Relaxed structures: Fm-3m CaSe(100) on Pnma Ca2SiO4(100)

6 cells of CaSe(100) on 3 of Ca2SiO4(100), with [011] along [01-1]; the film is strained by +2.3% and −4.6% in the plane and +0.6% along its normal. The learned potential PET-MAD placed the film on the substrate, for up to three pairs of terminations. DFT then relaxed up to 6 Å on each side of the interface, with the rest of the substrate held and the rest of the film rigid, and the same atoms of each slab alone.

The interface (90 Ca, 96 O, 42 Se and 24 Si atoms), relaxed in r2SCAN+rVV10:
252
Lattice="5.0723 6.7451 0 -10.1446 6.7451 0 0 0 56" pbc="T T F"
Ca -2.782 5.062 7.263
Ca 2.29 5.062 7.263
Ca -2.782 11.807 7.263
O -3.54 3.062 7.623
O 1.532 3.062 7.623
O -8.616 7.059 7.621
O -3.544 7.059 7.621
O 1.528 7.059 7.621
O -3.54 9.807 7.623
Si -8.037 8.432 8.32
Si -2.964 8.432 8.32
Si 2.108 8.432 8.32
O -1.367 1.685 8.521
O -6.439 8.431 8.521
O -1.367 8.431 8.521
O -6.552 5.06 8.956
O -1.479 5.06 8.956
O 3.593 5.06 8.956
Ca -0.057 0.055 9.392
Ca -0.056 3.319 9.389
Ca -5.129 6.8 9.392
Ca -0.057 6.8 9.392
Ca -5.128 10.064 9.389
Ca -0.056 10.064 9.389
O -8.737 8.431 9.835
O -3.665 8.431 9.835
O 1.408 8.431 9.835
O -3.797 5.059 10.35
O 1.275 5.059 10.35
O -3.797 11.804 10.35
Si -7.254 5.059 10.478
Si -2.182 5.059 10.478
Si 2.891 5.059 10.478
O -1.531 3.753 11.211
O -6.604 6.364 11.213
O -1.532 6.364 11.213
O 3.541 6.364 11.213
O -6.603 10.498 11.211
O -1.531 10.498 11.211
Ca -2.501 1.687 11.782
Ca -7.573 8.432 11.782
Ca -2.501 8.432 11.782
Ca -5.019 5.059 12.48
Ca 0.053 5.059 12.48
Ca -5.019 11.804 12.48
O -4.044 3 13.11
O 1.028 3 13.11
O -9.117 7.117 13.11
O -4.044 7.117 13.11
O 1.028 7.117 13.11
O -4.044 9.745 13.11
Si 0.366 1.686 13.849
Si -4.707 8.431 13.849
Si 0.366 8.431 13.849
O -1.26 1.686 13.891
O -6.332 8.431 13.891
O -1.26 8.431 13.891
O -6.099 5.059 14.493
O -1.026 5.059 14.493
O -6.099 11.804 14.493
Ca -2.536 3.373 14.93
Ca 2.536 3.373 14.93
Ca -7.609 6.745 14.93
Ca -2.536 6.745 14.93
Ca 2.536 6.745 14.93
Ca -2.536 10.118 14.93
O 1.026 1.686 15.368
O -4.046 8.431 15.368
O 1.026 8.431 15.368
Si -5.438 5.059 16.012
O -3.812 5.059 15.969
Si -0.366 5.059 16.012
O 1.26 5.059 15.969
Si -5.438 11.804 16.012
O -3.812 11.804 15.969
O -1.028 3.745 16.75
O -6.1 6.373 16.75
O -1.028 6.373 16.75
O 4.044 6.373 16.75
O -6.1 10.49 16.75
O -1.028 10.49 16.75
Ca -0.053 1.686 17.381
Ca -5.126 8.431 17.381
Ca -0.053 8.431 17.381
Ca -2.59 5.059 18.067
Ca 2.483 5.059 18.067
Ca -2.59 11.804 18.067
O -3.564 3 18.697
O 1.508 3 18.697
O -8.636 7.117 18.697
O -3.564 7.117 18.697
O 1.508 7.117 18.697
O -3.564 9.745 18.697
Si -7.974 8.431 19.436
Si -2.902 8.431 19.436
Si 2.17 8.431 19.436
O -1.276 1.686 19.478
O -6.348 8.431 19.478
O -1.276 8.431 19.478
O -6.582 5.059 20.08
O -1.51 5.059 20.08
O 3.563 5.059 20.08
Ca 0 0 20.517
Ca -5.072 3.373 20.517
Ca 0 3.373 20.517
Ca -5.072 6.745 20.517
Ca 0 6.745 20.517
Ca -5.072 10.118 20.517
O -8.635 8.431 20.954
O -3.563 8.431 20.954
O 1.51 8.431 20.954
Si -7.243 5.059 21.598
O -3.796 5.059 21.556
Si -2.17 5.059 21.598
O 1.276 5.059 21.556
Si 2.902 5.059 21.598
O -3.796 11.804 21.556
O -1.508 3.745 22.337
O -6.581 6.373 22.337
O -1.508 6.373 22.337
O 3.564 6.373 22.337
O -6.581 10.49 22.337
O -1.508 10.49 22.337
Ca -2.483 1.686 22.967
Ca -7.555 8.431 22.967
Ca -2.483 8.431 22.967
Ca -5.011 11.831 23.647
Ca -5.025 5.101 23.651
Ca 0.051 5.052 23.654
O 0.997 7.137 24.249
O -4.056 9.757 24.183
O -4.114 3.002 24.276
O 1.004 2.979 24.258
O -9.091 7.117 24.289
O -4.05 7.138 24.255
Si 0.372 1.671 25.013
Si 0.316 8.419 25.003
Si -4.691 8.471 24.968
O -1.256 1.666 25.117
O -1.303 8.405 25.086
O -6.309 8.455 25.094
O -1.217 5.047 25.538
O -6.234 11.82 25.546
O -5.952 5.24 25.763
Ca -2.49 10.252 25.931
Ca -2.639 3.371 26.048
Ca 2.51 3.398 26.064
Ca -2.654 6.692 26.12
Ca 2.449 6.715 26.071
Ca -7.559 6.778 26.198
O 1.057 1.693 26.537
O 0.964 8.417 26.539
O -3.969 8.515 26.466
O -3.86 11.848 26.729
O 1.157 5.026 26.773
Si -0.425 5.03 26.995
Si -5.439 11.823 26.987
Si -5.414 5.06 27.332
O -3.781 4.935 27.367
O -1.043 3.687 27.745
O -1.036 6.313 27.804
O 4.075 6.364 27.809
O -5.998 10.531 27.829
O -1.147 10.455 27.773
O -5.882 6.424 28.157
Ca -0.287 1.651 28.275
Ca -0.46 8.478 28.282
Ca -5.058 8.562 28.349
Ca -2.218 4.724 29.425
Ca 3.605 5.281 29.878
Se -2.746 7.389 30.404
Se -1.803 1.548 30.708
Se 0.722 4.836 30.684
Se -8.707 6.09 30.671
Ca -5.789 6.347 30.65
Se -5.103 3.578 30.824
Se -6.051 9.299 30.945
Ca -3.008 10.092 31.064
Ca 1.203 2.124 31.266
Ca 0.517 7.568 31.258
Ca -1.794 1.497 33.834
Ca -5.084 3.766 33.84
Ca -8.648 5.959 33.844
Se -5.652 6.532 33.751
Ca -2.719 7.051 33.798
Se -2.196 4.304 33.877
Ca 0.725 4.851 33.864
Se 3.662 5.429 33.858
Ca -6.004 9.382 33.881
Se -3.037 9.905 33.877
Se 1.16 2.039 33.985
Se 0.272 7.659 33.963
Se -1.809 1.48 36.834
Ca 1.15 2.042 36.834
Se -5.19 3.729 36.834
Ca -2.231 4.291 36.834
Se 0.727 4.853 36.834
Ca 3.686 5.415 36.834
Se -8.572 5.977 36.834
Ca -5.613 6.539 36.834
Se -2.654 7.101 36.834
Ca 0.305 7.663 36.834
Se -6.036 9.35 36.834
Ca -3.077 9.912 36.834
Ca -1.809 1.48 39.812
Se 1.15 2.042 39.812
Ca -5.19 3.729 39.812
Se -2.231 4.291 39.812
Ca 0.727 4.853 39.812
Se 3.686 5.415 39.812
Ca -8.572 5.977 39.812
Se -5.613 6.539 39.812
Ca -2.654 7.101 39.812
Se 0.305 7.663 39.812
Ca -6.036 9.35 39.812
Se -3.077 9.912 39.812
Se -1.809 1.48 42.789
Ca 1.15 2.042 42.789
Se -5.19 3.729 42.789
Ca -2.231 4.291 42.789
Se 0.727 4.853 42.789
Ca 3.686 5.415 42.789
Se -8.572 5.977 42.789
Ca -5.613 6.539 42.789
Se -2.654 7.101 42.789
Ca 0.305 7.663 42.789
Se -6.036 9.35 42.789
Ca -3.077 9.912 42.789
Se 1.148 2.044 45.735
Se -2.233 4.293 45.735
Se 3.684 5.417 45.735
Se -5.615 6.541 45.735
Se 0.303 7.665 45.735
Se -3.079 9.914 45.735
Ca -1.806 1.482 45.778
Ca -5.187 3.73 45.778
Ca 0.73 4.855 45.778
Ca -8.569 5.979 45.778
Ca -2.651 7.103 45.778
Ca -6.033 9.351 45.778
Ca 1.15 2.045 48.638
Ca -2.231 4.294 48.638
Ca 3.686 5.418 48.638
Ca -5.613 6.542 48.638
Ca 0.305 7.666 48.638
Ca -3.077 9.915 48.638
Se -1.81 1.483 48.757
Se -5.191 3.732 48.757
Se 0.726 4.856 48.757
Se -8.573 5.98 48.757
Se -2.655 7.104 48.757
Se -6.037 9.353 48.757

The strained slab of Fm-3m CaSe(100) alone (42 Ca and 42 Se atoms), relaxed in r2SCAN+rVV10:
84
Lattice="5.0723 6.7451 0 -10.1446 6.7451 0 0 0 32" pbc="T T F"
Se -1.806 1.459 7.054
Se -5.187 3.705 7.054
Se 0.73 4.83 7.054
Se -8.569 5.954 7.055
Se -2.652 7.079 7.055
Se -6.033 9.329 7.054
Ca 1.154 2.019 7.174
Ca -2.229 4.268 7.175
Ca 3.69 5.394 7.176
Ca -5.609 6.516 7.175
Ca 0.308 7.641 7.177
Ca -3.074 9.889 7.174
Ca -1.804 1.456 10.034
Ca -5.186 3.704 10.034
Ca 0.732 4.828 10.034
Ca -8.567 5.953 10.034
Ca -2.649 7.077 10.034
Ca -6.031 9.325 10.034
Se 1.153 2.018 10.077
Se -2.228 4.267 10.078
Se 3.689 5.391 10.075
Se -5.61 6.516 10.078
Se 0.308 7.639 10.08
Se -3.074 9.888 10.077
Se -1.804 1.454 13.023
Ca 1.155 2.017 13.023
Se -5.186 3.703 13.023
Ca -2.227 4.265 13.023
Se 0.732 4.827 13.023
Ca 3.691 5.389 13.023
Se -8.567 5.951 13.023
Ca -5.608 6.513 13.023
Se -2.649 7.075 13.023
Ca 0.31 7.638 13.023
Se -6.031 9.324 13.023
Ca -3.072 9.886 13.023
Ca -1.804 1.454 16
Se 1.155 2.017 16
Ca -5.186 3.703 16
Se -2.227 4.265 16
Ca 0.732 4.827 16
Se 3.691 5.389 16
Ca -8.567 5.951 16
Se -5.608 6.513 16
Ca -2.649 7.075 16
Se 0.31 7.638 16
Ca -6.031 9.324 16
Se -3.072 9.886 16
Se -1.804 1.454 18.978
Ca 1.155 2.017 18.978
Se -5.186 3.703 18.978
Ca -2.227 4.265 18.978
Se 0.732 4.827 18.978
Ca 3.691 5.389 18.978
Se -8.567 5.951 18.978
Ca -5.608 6.513 18.978
Se -2.649 7.075 18.978
Ca 0.31 7.638 18.978
Se -6.031 9.324 18.978
Ca -3.072 9.886 18.978
Se 1.153 2.018 21.924
Se -2.229 4.267 21.924
Se 3.689 5.391 21.924
Se -5.61 6.515 21.924
Se 0.308 7.639 21.924
Se -3.074 9.888 21.924
Ca -1.801 1.456 21.967
Ca -5.183 3.705 21.967
Ca 0.735 4.829 21.967
Ca -8.564 5.953 21.967
Ca -2.647 7.077 21.967
Ca -6.028 9.325 21.967
Ca 1.155 2.019 24.827
Ca -2.227 4.268 24.827
Ca 3.691 5.392 24.827
Ca -5.608 6.516 24.827
Ca 0.309 7.64 24.827
Ca -3.072 9.889 24.827
Se -1.805 1.458 24.946
Se -5.187 3.706 24.946
Se 0.731 4.83 24.946
Se -8.568 5.954 24.946
Se -2.65 7.078 24.946
Se -6.032 9.327 24.946
